Relaxed crystal structures

Li3VO4 (P-43m), relaxed in r2SCAN:
{"group": "P-43m", "cell": {"a": 4.373}, "sites": [["V", "1a", 0, 0, 0], ["Li", "3c", 0, 0.5, 0.5], ["O", "4e", 0.2266, 0.2266, 0.2266]]}

Li3VO4 (I-42m), relaxed in r2SCANh:
{"group": "I-42m", "cell": {"a": 4.405, "c": 8.585}, "sites": [["V", "2a", 0, 0, 0], ["Li", "2b", 0, 0, 0.5], ["Li", "4d", 0, 0.5, 0.25], ["O", "8i", 0.2236, 0.2236, 0.1147]]}
